Relaxed crystal structures

Tl2ZnSiSe4 (I-42m), relaxed in HSEsol:
{"group": "I-42m", "cell": {"a": 7.966, "c": 6.326}, "sites": [["Tl", "4c", 0, 0.5, 0], ["Zn", "2a", 0, 0, 0], ["Si", "2b", 0, 0, 0.5], ["Se", "8i", 0.1579, 0.1579, 0.2734]]}

Tl2CdSnSe4 (I-42m), relaxed in HSEsol:
{"group": "I-42m", "cell": {"a": 8.004, "c": 6.836}, "sites": [["Tl", "4c", 0, 0.5, 0], ["Cd", "2a", 0, 0, 0], ["Sn", "2b", 0, 0, 0.5], ["Se", "8i", 0.1733, 0.1733, 0.2655]]}

Tl2CdGeSe4 (I-42m), relaxed in HSEsol:
{"group": "I-42m", "cell": {"a": 7.957, "c": 6.699}, "sites": [["Tl", "4c", 0, 0.5, 0], ["Cd", "2a", 0, 0, 0], ["Ge", "2b", 0, 0, 0.5], ["Se", "8i", 0.1658, 0.1658, 0.2829]]}

Tl2HgSiSe4 (I-42m), relaxed in HSEsol:
{"group": "I-42m", "cell": {"a": 7.942, "c": 6.68}, "sites": [["Tl", "4c", 0, 0.5, 0], ["Hg", "2a", 0, 0, 0], ["Si", "2b", 0, 0, 0.5], ["Se", "8i", 0.1621, 0.1621, 0.2928]]}

Tl2ZnSnSe4 (I-42m), relaxed in HSEsol:
{"group": "I-42m", "cell": {"a": 8.011, "c": 6.57}, "sites": [["Tl", "4c", 0, 0.5, 0], ["Zn", "2a", 0, 0, 0], ["Sn", "2b", 0, 0, 0.5], ["Se", "8i", 0.1678, 0.1678, 0.246]]}

Tl2ZnSnSe4 (I-4), relaxed in HSEsol:
{"group": "I-4", "cell": {"a": 7.419, "c": 8.37}, "sites": [["Tl", "2b", 0, 0, 0.5], ["Tl", "2d", 0, 0.5, 0.75], ["Zn", "2a", 0, 0, 0], ["Sn", "2c", 0, 0.5, 0.25], ["Se", "8g", 0.1701, 0.2556, 0.1044]]}

PbHgIn2Se4 (I422), relaxed in HSEsol:
{"group": "I422", "cell": {"a": 8.018, "c": 6.571}, "sites": [["Pb", "2a", 0, 0, 0], ["Hg", "2b", 0, 0, 0.5], ["In", "4c", 0, 0.5, 0], ["Se", "8j", 0.1765, 0.6765, 0.25]]}

PbHgIn2Se4 (I222), relaxed in HSEsol:
{"group": "I222", "cell": {"a": 7.667, "b": 7.74, "c": 6.803}, "sites": [["Hg", "2a", 0, 0, 0], ["In", "2c", 0, 0, 0.5], ["In", "2b", 0.5, 0, 0], ["Pb", "2d", 0, 0.5, 0], ["Se", "8k", 0.1879, 0.1825, 0.261]]}
